Relaxed structures from a DFT study of the aqueous cleavage of the Ge-Si bond of GeH(SiH3)(OH)-SiH3 (a cluster model of SiGe) by HF; 3 further explicit waters

They can include metastable forms and fragments. Learned potentials proposed many of the starting structures.

The reactants' complex (1 F, 1 Ge, 15 H, 4 O and 2 Si atoms, singlet), relaxed in B3LYP-D4 in a continuum of water:
23
pbc="F F F"
O 1.466 0.606 0.288
Ge 1.422 -1.242 0.027
Si -0.843 -1.961 0.372
Si 2.319 -1.603 -2.168
F 0.902 1.459 2.426
O -0.081 1.811 -1.498
O -2.478 1.679 -0.23
O -1.813 1.375 2.413
H 0.911 1.095 -0.391
H 2.368 -1.725 1.143
H -1.725 -1.318 -0.633
H -1.299 -1.594 1.737
H -0.907 -3.436 0.21
H 1.407 -1.01 -3.178
H 2.436 -3.064 -2.407
H 3.657 -0.97 -2.276
H -0.831 1.392 2.467
H -2.262 1.541 0.727
H 0.129 2.747 -1.638
H 1.163 1.07 1.469
H -2.908 0.856 -0.511
H -2.059 0.487 2.714
H -0.975 1.803 -1.064

The products' complex (1 F, 1 Ge, 15 H, 4 O and 2 Si atoms, singlet), relaxed in B3LYP-D4 in a continuum of water:
23
pbc="F F F"
O -1.132 -0.772 1.342
Ge 0.583 -1.233 1.178
Si 1.904 0.217 -0.216
Si -0.224 2.371 2.784
F 0.495 -2.816 0.262
O 0.015 -2.729 -2.451
O -0.764 -0.147 -2.934
O -1.983 0.793 -0.687
H -1.453 -0.206 0.588
H 1.037 -1.7 2.566
H 3.15 0.542 0.518
H 1.129 1.446 -0.495
H 2.215 -0.51 -1.469
H 0.275 3.633 3.386
H 0.917 1.434 2.621
H -1.239 1.762 3.675
H -1.515 0.497 -1.51
H -1.628 1.675 -0.498
H -0.695 -3.355 -2.66
H -0.461 -1.075 -2.771
H 0.032 0.339 -3.196
H -0.819 2.658 1.457
H 0.163 -2.826 -1.488

An intermediate (1 F, 1 Ge, 15 H, 4 O and 2 Si atoms, singlet), relaxed in B3LYP-D4 in a continuum of water:
23
pbc="F F F"
O 1.063 1.841 -0.853
Ge 0.034 0.538 1.031
Si 0.453 2.562 2.235
Si -1.85 0.416 -0.441
F -0.597 -0.593 2.418
O -0.776 -2.942 1.029
O 0.66 -2.584 -1.325
O 1.543 -0.252 -2.491
H 0.541 2.509 -1.322
H 1.266 -0.309 0.684
H 1.915 2.798 2.338
H -0.125 2.475 3.6
H -0.175 3.696 1.512
H -1.486 -0.262 -1.709
H -2.954 -0.329 0.215
H -2.309 1.795 -0.745
H -1.716 -3.083 0.838
H 0.168 -3.109 -1.973
H -0.757 -2.168 1.632
H 1.212 -1.068 -2.039
H 0.136 -2.657 -0.491
H 2.491 -0.405 -2.623
H 1.263 1.13 -1.519

An intermediate (1 F, 1 Ge, 15 H, 4 O and 2 Si atoms, singlet), relaxed in B3LYP-D4 in a continuum of water:
23
pbc="F F F"
O -0.999 0.852 0.45
Ge -0.945 0.018 2.047
Si 1.033 0.537 3.3
Si 1.992 1.583 -0.497
F -0.76 -1.742 1.588
O -1.892 -2.747 -0.704
O 0.131 -0.031 -3.256
O -1.852 -0.348 -1.632
H -0.043 1.128 0.16
H -2.373 0.062 2.601
H 0.795 0.13 4.707
H 2.157 -0.232 2.723
H 1.269 1.996 3.216
H 3.246 0.924 0.057
H 2.523 3.006 -0.6
H 2.223 1.201 -1.965
H -1.465 -2.548 0.156
H -1.293 -3.366 -1.152
H -1.877 -1.334 -1.356
H 0.845 0.419 -2.759
H -0.066 0.558 -4.002
H -1.559 0.16 -0.78
H -1.09 -0.228 -2.304
